Relaxed crystal structures

Zr2ON2 (Ibca), relaxed in HSE06:
{"group": "Ibca", "cell": {"a": 10.123, "b": 10.064, "c": 10.119}, "sites": [["Zr", "8b", 0.25, 0.25, 0.25], ["Zr", "8c", 0.968, 0, 0.25], ["Zr", "8d", 0.25, 0.9719, 0], ["Zr", "8e", 0, 0.25, 0.9579], ["O", "16f", 0.3964, 0.1583, 0.3774], ["N", "16f", 0.3778, 0.3911, 0.1501], ["N", "16f", 0.1519, 0.3836, 0.3884]]}

Li2ZnZr2N4 (P3m1), relaxed in HSE06:
{"group": "P3m1", "cell": {"a": 3.271, "c": 10.765}, "sites": [["Zr", "1a", 0, 0, 0], ["N", "1b", "1/3", "2/3", 0.0961], ["Zn", "1b", "1/3", "2/3", 0.2704], ["N", "1c", "2/3", "1/3", 0.3769], ["Zr", "1a", 0, 0, 0.4927], ["N", "1b", "1/3", "2/3", 0.5971], ["Li", "1c", "2/3", "1/3", 0.6916], ["Li", "1b", "1/3", "2/3", 0.8109], ["N", "1c", "2/3", "1/3", 0.8801]]}

Li2ZnZr2N4 (Pm), relaxed in HSE06:
{"group": "Pm", "cell": {"a": 5.748, "b": 3.236, "c": 5.329, "beta": 89.56}, "sites": [["Zr", "1a", 0, 0, 0], ["Zr", "1b", 0.5039, 0.5, -0.0519], ["N", "1a", 0.3381, 0, 0.1754], ["N", "1b", 0.8209, 0.5, 0.1858], ["N", "1a", 0.6718, 0, 0.7387], ["N", "1b", 0.1625, 0.5, 0.7429], ["Zn", "1a", 0.2579, 0, 0.528], ["Li", "1b", 0.8555, 0.5, 0.5688], ["Li", "1a", 0.6508, 0, 0.3567]]}

ZnGaZrN3 (P63mc), relaxed in HSE06:
{"group": "P6_3mc", "cell": {"a": 3.239, "c": 15.811}, "sites": [["Zr", "2a", 0, 0, 0], ["N", "2b", "1/3", "2/3", 0.0641], ["Ga", "2b", "1/3", "2/3", 0.1886], ["N", "2b", "1/3", "2/3", 0.7258], ["Zn", "2b", "1/3", "2/3", 0.8491], ["N", "2b", "1/3", "2/3", 0.4158]]}

ZnZrN2 (P2/m), relaxed in HSE06:
{"group": "P2/m", "cell": {"a": 5.311, "b": 3.221, "c": 5.761, "beta": 92.2}, "sites": [["Zn", "2m", 0.4403, 0, 0.7346], ["Zr", "1a", 0, 0, 0], ["Zr", "1f", 0, 0.5, 0.5], ["N", "2m", 0.2124, 0, 0.3449], ["N", "2n", 0.2222, 0.5, 0.8377]]}

CdZnZr2N4 (P3m1), relaxed in HSE06:
{"group": "P3m1", "cell": {"a": 3.304, "c": 11}, "sites": [["Zr", "1a", 0, 0, 0], ["N", "1b", "1/3", "2/3", 0.0876], ["Zn", "1b", "1/3", "2/3", 0.2636], ["N", "1c", "2/3", "1/3", 0.3573], ["Zr", "1a", 0, 0, 0.4783], ["N", "1b", "1/3", "2/3", 0.5656], ["Cd", "1b", "1/3", "2/3", 0.7609], ["N", "1c", "2/3", "1/3", 0.8818]]}

Zn2ZrON2 (P63mc), relaxed in HSE06:
{"group": "P6_3mc", "cell": {"a": 3.263, "c": 15.852}, "sites": [["Zr", "2a", 0, 0, 0], ["N", "2b", "1/3", "2/3", 0.0599], ["Zn", "2b", "1/3", "2/3", 0.1853], ["O", "2b", "1/3", "2/3", 0.7303], ["Zn", "2b", "1/3", "2/3", 0.8517], ["N", "2b", "1/3", "2/3", 0.4125]]}

Zn2ZrTiN4 (P3m1), relaxed in HSEsol:
{"group": "P3m1", "cell": {"a": 3.151, "c": 10.391}, "sites": [["Zr", "1a", 0, 0, 0], ["N", "1b", "1/3", "2/3", 0.0976], ["Zn", "1b", "1/3", "2/3", 0.2828], ["N", "1c", "2/3", "1/3", 0.3814], ["Ti", "1a", 0, 0, 0.5014], ["N", "1b", "1/3", "2/3", 0.5845], ["Zn", "1b", "1/3", "2/3", 0.7703], ["N", "1c", "2/3", "1/3", 0.8686]]}

Zn2ZrTiN4 (P1), relaxed in HSEsol:
{"group": "P1", "cell": {"a": 5.47, "b": 3.15, "c": 5.201, "alpha": 89.71, "beta": 89.86, "gamma": 90.49}, "sites": [["Zr", "1a", 0, 0, 0], ["Ti", "1a", 0.5037, 0.525, 0.0166], ["N", "1a", 0.3469, -0.0063, 0.1848], ["N", "1a", 0.812, 0.4968, 0.1913], ["N", "1a", 0.6579, -0.0249, 0.7582], ["N", "1a", 0.1639, 0.4961, 0.751], ["Zn", "1a", 0.3351, -0.0041, 0.5582], ["Zn", "1a", 0.8194, 0.4846, 0.5595]]}

Zn3Zr2TiN6 (P31m), relaxed in HSE06:
{"group": "P31m", "cell": {"a": 5.555, "c": 5.265}, "sites": [["Ti", "1a", 0, 0, 0.012], ["Zr", "2b", "1/3", "2/3", -0.0152], ["N", "3c", 0.3155, 0, 0.1735], ["Zn", "3c", 0.3232, 0, 0.5436], ["N", "3c", 0.6678, 0, 0.7392]]}

Zn2ZrTiN4 (Pc), relaxed in HSEsol:
{"group": "Pc", "cell": {"a": 5.202, "b": 6.333, "c": 5.432, "beta": 90.14}, "sites": [["Ti", "2a", 0.02, 0.8802, 0], ["Zr", "2a", 0.0051, 0.37, 0.0107], ["N", "2a", 0.1904, 0.8894, 0.3367], ["N", "2a", 0.1936, 0.3602, 0.3598], ["N", "2a", 0.7638, 0.8786, 0.6875], ["N", "2a", 0.7541, 0.3742, 0.6841], ["Zn", "2a", 0.5629, 0.8789, 0.3448], ["Zn", "2a", 0.5627, 0.3691, 0.3552]]}

Zn2ZrTiN4 (Pc), relaxed in HSE06:
{"group": "Pc", "cell": {"a": 5.251, "b": 6.383, "c": 5.467, "beta": 90.21}, "sites": [["Ti", "2a", 0.02, 0.8807, 0], ["Zr", "2a", 0.0016, 0.37, 0.0127], ["N", "2a", 0.1881, 0.889, 0.34], ["N", "2a", 0.1903, 0.3603, 0.3624], ["N", "2a", 0.7635, 0.8783, 0.6912], ["N", "2a", 0.7522, 0.375, 0.6881], ["Zn", "2a", 0.5607, 0.8792, 0.3465], ["Zn", "2a", 0.5594, 0.3688, 0.3594]]}

Zn2ZrTiN4 (Pc), relaxed in HSE06:
{"group": "Pn", "cell": {"a": 5.23, "b": 5.84, "c": 6.689, "beta": 89.87}, "sites": [["Ti", "2a", 0, 0.8373, 0.125], ["Zr", "2a", -0.005, 0.3383, 0.3719], ["Zn", "2a", -0.0017, 0.8419, 0.6237], ["Zn", "2a", -0.0006, 0.3267, 0.8751], ["N", "2a", 0.364, 0.8267, 0.1228], ["N", "2a", 0.3941, 0.3254, 0.3883], ["N", "2a", 0.3922, 0.8493, 0.6244], ["N", "2a", 0.3925, 0.3198, 0.8617]]}

Zn2ZrTiN4 (Pc), relaxed in HSE06:
{"group": "Pc", "cell": {"a": 10.52, "b": 6.521, "c": 5.656, "beta": 90.11}, "sites": [["Zr", "2a", -0.0023, 0.8718, -0.0054], ["Zr", "2a", 0, 0.3785, 0], ["N", "2a", 0.0981, 0.8742, 0.3291], ["N", "2a", 0.0895, 0.3741, 0.332], ["Ti", "2a", 0.2837, 0.8761, 0.3316], ["Zn", "2a", 0.2833, 0.3729, 0.3361], ["N", "2a", 0.3337, 0.8884, 0.6566], ["N", "2a", 0.3476, 0.3636, 0.6801], ["Zn", "2a", 0.5307, 0.8767, 0.6592], ["Ti", "2a", 0.5306, 0.3729, 0.6685], ["N", "2a", 0.5873, 0.3855, 0.341], ["N", "2a", 0.5898, 0.8618, 0.3179], ["Zn", "2a", 0.7728, 0.3742, 0.329], ["Zn", "2a", 0.7729, 0.8748, 0.3306], ["N", "2a", 0.8717, 0.8755, 0.6646], ["N", "2a", 0.8735, 0.3747, 0.662]]}
